Relaxed structures: Pnma BeAl2O4(010) on F-43m SiC(110)

1 cell of BeAl2O4(010) on 3 of SiC(110), with [001] along [001]; the film is strained by −1.5% and −1.6% in the plane and +0.9% along its normal. The learned potential PET-MAD placed the film on the substrate, for up to three pairs of terminations. DFT then relaxed up to 6 Å on each side of the interface, with the rest of the substrate held and the rest of the film rigid, and the same atoms of each slab alone.

The interface (24 Al, 12 Be, 36 C, 48 O and 36 Si atoms), relaxed in r2SCAN+rVV10:
156
Lattice="0 4.3503 0 -9.2285 0 0 0 0 48" pbc="T T F"
C -6.155 1.129 6.583
C -3.079 1.129 6.583
C -0.002 1.129 6.583
Si -7.694 1.952 6.82
Si -4.618 1.952 6.82
Si -1.542 1.952 6.82
Si -6.154 0.003 8.052
Si -3.077 0.003 8.052
Si -0.001 0.003 8.052
C -7.692 3.291 8.089
C -4.616 3.291 8.089
C -1.54 3.291 8.089
C -6.154 1.085 9.634
C -3.078 1.085 9.634
C -0.002 1.085 9.634
Si -7.692 2.173 9.66
Si -4.616 2.173 9.66
Si -1.539 2.173 9.66
Si -6.153 0.003 11.175
Si -3.077 0.003 11.175
Si -0.001 0.003 11.175
C -7.692 3.267 11.178
C -4.616 3.267 11.178
C -1.54 3.267 11.178
C -6.152 1.088 12.713
C -3.076 1.088 12.713
C 0 1.088 12.713
Si -7.69 2.175 12.713
Si -4.614 2.175 12.713
Si -1.538 2.175 12.713
Si -6.152 0 14.251
Si -3.076 0 14.251
Si 0 0 14.251
C -7.69 3.263 14.251
C -4.614 3.263 14.251
C -1.538 3.263 14.251
C -6.152 1.088 15.789
C -3.076 1.088 15.789
C 0 1.088 15.789
Si -7.69 2.175 15.789
Si -4.614 2.175 15.789
Si -1.538 2.175 15.789
Si -6.152 0 17.327
Si -3.076 0 17.327
Si 0 0 17.327
C -7.69 3.263 17.327
C -4.614 3.263 17.327
C -1.538 3.263 17.327
C -9.227 1.095 18.867
C -6.155 1.094 18.874
C -3.075 1.095 18.856
Si -7.688 2.184 18.87
Si -4.616 2.182 18.863
Si -1.538 2.181 18.88
Si -3.067 0.012 20.39
C -7.691 3.252 20.408
C -4.617 3.275 20.383
C -1.532 3.269 20.427
Si -6.157 4.349 20.421
Si -0.001 4.345 20.394
C -3.066 1.145 21.905
Si -4.61 2.183 21.909
C -6.147 1.075 22.02
C -0.013 1.09 21.967
Si -7.694 2.132 21.956
Si -1.538 2.215 22.023
C -4.558 3.341 23.335
Si -9.213 4.131 23.275
Si -3.041 0.073 23.378
C -7.733 3.166 23.441
Si -6.209 4.143 23.465
C -1.569 3.369 23.589
O -3.126 1.124 24.766
Al -4.174 2.533 24.975
O -6.257 4.259 25.156
O -0.868 1.422 26.18
O -5.376 1.909 26.209
Be -0.671 2.902 26.169
O -8.582 3.664 26.247
Be -5.364 0.353 26.294
Al -7.028 2.908 26.286
O -3.873 3.784 26.296
Al -2.426 0.582 26.401
Al -9.133 0.55 27.447
O -1.476 3.734 27.428
O -6.019 3.91 27.578
O -3.094 1.612 27.73
O -7.621 1.683 27.655
Al -4.575 2.762 27.664
O -0.565 1.677 28.942
Be -8.334 2.445 28.936
Al -6.687 0.559 29.008
Be -3.723 0.867 29.024
O -5.198 1.634 29.004
Al -2.02 2.768 28.97
O -3.71 3.681 29.002
O -8.35 3.994 28.955
O -3.05 1.634 30.267
O -7.666 1.694 30.266
Al -9.174 0.575 30.354
Al -4.562 2.751 30.354
O -1.457 3.807 30.442
O -6.074 3.868 30.442
Be -5.41 0.275 31.731
Al -2.46 0.607 31.731
O -0.78 1.506 31.731
O -5.391 1.819 31.731
Al -7.076 2.719 31.731
Be -0.813 3.048 31.731
O -8.549 3.806 31.732
O -3.938 3.875 31.731
O -1.457 3.807 33.021
O -6.073 3.868 33.02
Al -9.175 0.575 33.108
Al -4.561 2.75 33.109
O -3.05 1.632 33.196
O -7.666 1.695 33.195
Al -6.662 0.543 34.485
Be -3.713 0.875 34.485
O -5.184 1.623 34.485
O -0.575 1.695 34.485
Be -8.311 2.453 34.485
Al -2.046 2.781 34.486
O -3.73 3.682 34.485
O -8.342 3.995 34.485
O -3.05 1.634 35.775
O -7.666 1.694 35.774
Al -9.174 0.575 35.862
Al -4.562 2.751 35.861
O -1.457 3.807 35.95
O -6.074 3.868 35.95
Be -5.394 0.264 37.247
O -0.794 1.515 37.215
Al -7.058 2.724 37.216
Be -0.797 3.05 37.198
O -8.542 3.806 37.209
Al -2.482 0.614 37.253
O -5.386 1.814 37.261
O -3.937 3.862 37.27
O -6.088 3.839 38.535
O -1.44 3.821 38.466
Al -9.191 0.576 38.553
O -7.717 1.697 38.653
O -3.049 1.605 38.801
Al -4.582 2.724 38.772
Al -6.751 0.658 39.825
Be -3.898 0.733 39.835
O -8.305 3.928 39.92
O -5.216 1.482 40.007
O -0.645 1.685 39.954
Be -8.371 2.401 40.044
Al -1.993 2.973 39.971
O -3.662 3.635 40.064
Al -0.017 0.501 41.194
O -7.747 1.5 41.238
O -1.3 3.766 41.435

The strained slab of Pnma BeAl2O4(010) alone (24 Al, 12 Be and 48 O atoms), relaxed in r2SCAN+rVV10:
84
Lattice="0 4.3503 0 -9.2285 0 0 0 0 30.24" pbc="T T F"
O -3.175 1.592 6.79
Al -4.447 2.687 7.023
O -5.943 3.688 6.983
Be -5.319 0.236 8.175
O -0.806 1.47 8.16
O -8.475 3.667 8.217
Al -2.474 0.807 8.251
O -5.386 1.762 8.305
O -3.82 3.862 8.272
Al -6.942 2.844 8.394
Be -0.566 2.919 8.383
Al -9.111 0.559 9.45
O -1.412 3.784 9.425
O -5.975 3.881 9.568
O -7.602 1.672 9.688
Al -4.501 2.757 9.668
O -3.021 1.653 9.758
Al -6.632 0.556 11.01
Be -3.666 0.881 11.027
O -5.149 1.639 11.016
O -0.525 1.693 10.953
Be -8.298 2.448 10.975
Al -1.979 2.796 10.974
O -3.668 3.697 11.009
O -8.306 3.997 10.961
O -3.005 1.641 12.277
O -7.621 1.702 12.277
Al -9.129 0.582 12.365
Al -4.517 2.758 12.364
O -1.412 3.814 12.453
O -6.029 3.876 12.453
Be -5.364 0.282 13.742
Al -2.415 0.614 13.742
O -0.735 1.514 13.742
O -5.346 1.826 13.742
Al -7.031 2.727 13.742
Be -0.768 3.055 13.742
O -8.504 3.813 13.743
O -3.892 3.883 13.742
O -1.412 3.814 15.032
O -6.028 3.875 15.031
Al -9.13 0.583 15.119
Al -4.516 2.758 15.12
O -3.005 1.639 15.207
O -7.621 1.702 15.206
Al -6.617 0.55 16.496
Be -3.668 0.883 16.496
O -5.139 1.631 16.496
O -0.529 1.702 16.496
Be -8.266 2.461 16.496
Al -2.001 2.789 16.497
O -3.685 3.69 16.496
O -8.297 4.002 16.496
O -3.005 1.641 17.785
O -7.621 1.702 17.785
Al -9.129 0.582 17.873
Al -4.517 2.758 17.872
O -1.412 3.814 17.961
O -6.029 3.876 17.961
O -0.749 1.522 19.226
Al -7.013 2.731 19.227
Be -0.752 3.057 19.209
O -8.497 3.813 19.22
Be -5.349 0.272 19.258
Al -2.437 0.621 19.264
O -5.34 1.821 19.272
O -3.892 3.869 19.281
O -6.043 3.846 20.546
O -1.395 3.828 20.477
Al -9.146 0.583 20.564
O -7.672 1.704 20.664
O -3.004 1.612 20.812
Al -4.537 2.731 20.782
Al -6.706 0.665 21.836
Be -3.853 0.741 21.846
O -8.259 3.936 21.931
O -5.171 1.489 22.018
O -0.6 1.692 21.964
Al -1.948 2.98 21.982
Be -8.326 2.409 22.055
O -3.617 3.643 22.075
Al -9.2 0.508 23.204
O -7.702 1.508 23.249
O -1.255 3.774 23.446
